Relaxed crystal structures

HfZrZnN (Cmcm), relaxed in r2SCAN:
{"group": "Cmcm", "cell": {"a": 3.235, "b": 17.065, "c": 4.434}, "sites": [["Hf", "4c", 0, 0.1066, 0.25], ["Zr", "4c", 0, 0.2911, 0.25], ["Zn", "4c", 0, 0.4616, 0.25], ["N", "4c", 0, 0.6952, 0.25]]}

Zr7N (R-3), relaxed in PBEsol:
{"group": "R-3", "cell": {"a": 8.424, "c": 7.859}, "sites": [["Zr", "18f", 0.2365, 0.052, 0.3358], ["Zr", "3a", 0, 0, 0], ["N", "3b", 0, 0, 0.5]]}

HfZr2N3 (R-3m), relaxed in r2SCAN:
{"group": "R-3m", "cell": {"a": 3.187, "c": 24.416}, "sites": [["Hf", "3b", 0, 0, 0.5], ["Zr", "6c", 0, 0, 0.2772], ["N", "3a", 0, 0, 0], ["N", "6c", 0, 0, 0.1155]]}

Zr7Zn (P-6m2), relaxed in PBEsol:
{"group": "P-6m2", "cell": {"a": 6.25, "c": 5.036}, "sites": [["Zn", "1a", 0, 0, 0], ["Zr", "3j", 0.5025, 0.4975, 0], ["Zr", "3k", 0.1616, 0.8384, 0.5], ["Zr", "1f", "2/3", "1/3", 0.5]]}

Zr7Zn (Fmm2), relaxed in PBEsol:
{"group": "Fmm2", "cell": {"a": 6.292, "b": 9.932, "c": 10.869}, "sites": [["Zn", "4a", 0, 0, 0], ["Zr", "4a", 0, 0, 0.5064], ["Zr", "8d", 0.2647, 0, 0.2533], ["Zr", "8c", 0, 0.2343, 0.1697], ["Zr", "8b", 0.25, 0.25, 0.4283]]}

Hf3Zr4Zn (P-6m2), relaxed in r2SCAN:
{"group": "P-6m2", "cell": {"a": 6.341, "c": 5.036}, "sites": [["Zn", "1a", 0, 0, 0], ["Hf", "3j", 0.5028, 0.4972, 0], ["Zr", "3k", 0.162, 0.838, 0.5], ["Zr", "1f", "2/3", "1/3", 0.5]]}

Zr7Zn (Cmm2), relaxed in PBEsol:
{"group": "Cmm2", "cell": {"a": 6.243, "b": 9.964, "c": 5.475}, "sites": [["Zn", "2a", 0, 0, 0], ["Zr", "2b", 0, 0.5, 0.0352], ["Zr", "4d", 0.2535, 0, 0.519], ["Zr", "4e", 0, 0.2387, 0.3367], ["Zr", "4c", 0.25, 0.25, 0.8529]]}

Hf7Zn (Cmm2), relaxed in r2SCAN:
{"group": "Cmm2", "cell": {"a": 6.278, "b": 9.908, "c": 5.493}, "sites": [["Zn", "2a", 0, 0, 0], ["Hf", "2b", 0, 0.5, 0.0279], ["Hf", "4d", 0.2513, 0, 0.5111], ["Hf", "4e", 0, 0.2433, 0.3363], ["Hf", "4c", 0.25, 0.25, 0.85]]}

Zr7Zn (C2), relaxed in PBEsol:
{"group": "C2", "cell": {"a": 10.489, "b": 5.37, "c": 6.346, "beta": 107.96}, "sites": [["Zn", "2a", 0, 0, 0], ["Zr", "2b", 0, 0.0068, 0.5], ["Zr", "4c", 0.0018, 0.4865, 0.242], ["Zr", "4c", 0.2564, 0.3265, 0.114], ["Zr", "4c", 0.2578, 0.3548, 0.6349]]}

Hf7Zn (Fmm2), relaxed in r2SCAN:
{"group": "Fmm2", "cell": {"a": 6.319, "b": 9.868, "c": 10.935}, "sites": [["Zn", "4a", 0, 0, 0], ["Hf", "4a", 0, 0, 0.5085], ["Hf", "8d", 0.2598, 0, 0.2535], ["Hf", "8c", 0, 0.2392, 0.1677], ["Hf", "8b", 0.25, 0.25, 0.4245]]}
